Relaxed structures: Pd3Al

In Pd3Al, every Pd atom was replaced by Cu, Zn or Rh. Each began in the structure of Pd3Al, and the atoms and the lattice relaxed within its symmetry.

Pd3Al (P4/mbm), relaxed in vdW-DF3-opt2 (Quantum ESPRESSO):
{"group": "P4/mbm", "cell": {"a": 5.365, "c": 4.071}, "sites": [["Al", "2d", 0, 0.5, 0], ["Pd", "2a", 0, 0, 0], ["Pd", "4h", 0.1947, 0.6947, 0.5]]}

Cu3Al (P4/mmm), relaxed in PBEsol (our DFT code):
{"group": "P4/mmm", "cell": {"a": 3.65, "c": 3.599}, "sites": [["Al", "1c", 0.5, 0.5, 0], ["Cu", "1a", 0, 0, 0], ["Cu", "2e", 0, 0.5, 0.5]]}

Cu3Al (P4/mmm), relaxed in vdW-DF3-opt2 (Quantum ESPRESSO):
{"group": "P4/mmm", "cell": {"a": 3.665, "c": 3.611}, "sites": [["Al", "1c", 0.5, 0.5, 0], ["Cu", "1a", 0, 0, 0], ["Cu", "2e", 0, 0.5, 0.5]]}

Zn3Al (Pm-3m), relaxed in PBEsol (our DFT code):
{"group": "Pm-3m", "cell": {"a": 3.893}, "sites": [["Al", "1a", 0, 0, 0], ["Zn", "3c", 0, 0.5, 0.5]]}

Zn3Al (started in Pm-3m), relaxed in vdW-DF3-opt2 (Quantum ESPRESSO):
{"group": "P4/mmm", "cell": {"a": 3.911, "c": 3.926}, "sites": [["Al", "1c", 0.5, 0.5, 0], ["Zn", "1a", 0, 0, 0], ["Zn", "2e", 0, 0.5, 0.5]]}

Rh3Al (P4/mbm), relaxed in PBEsol (our DFT code):
{"group": "P4/mbm", "cell": {"a": 5.161, "c": 4.058}, "sites": [["Al", "2d", 0, 0.5, 0], ["Rh", "2a", 0, 0, 0], ["Rh", "4h", 0.1991, 0.6991, 0.5]]}

Rh3Al (P4/mbm), relaxed in vdW-DF3-opt2 (Quantum ESPRESSO):
{"group": "P4/mbm", "cell": {"a": 5.195, "c": 4.085}, "sites": [["Al", "2d", 0, 0.5, 0], ["Rh", "2a", 0, 0, 0], ["Rh", "4h", 0.1982, 0.6982, 0.5]]}

Rh3Al (P4/mbm), held on the lattice of Pd3Al, relaxed in PBEsol (our DFT code):
{"group": "P4/mbm", "cell": {"a": 5.326, "c": 4.036}, "sites": [["Al", "2d", 0, 0.5, 0], ["Rh", "2a", 0, 0, 0], ["Rh", "4h", 0.2011, 0.7011, 0.5]]}

Rh3Al (P4/mbm), held on the lattice of Pd3Al, relaxed in vdW-DF3-opt2 (Quantum ESPRESSO):
{"group": "P4/mbm", "cell": {"a": 5.365, "c": 4.071}, "sites": [["Al", "2d", 0, 0.5, 0], ["Rh", "2a", 0, 0, 0], ["Rh", "4h", 0.1995, 0.6995, 0.5]]}

Rh3Al (P4/mbm), held on the lattice of Pd3Al, relaxed in r2SCAN (our DFT code):
{"group": "P4/mbm", "cell": {"a": 5.358, "c": 4.061}, "sites": [["Al", "2d", 0, 0.5, 0], ["Rh", "2a", 0, 0, 0], ["Rh", "4h", 0.2, 0.7, 0.5]]}
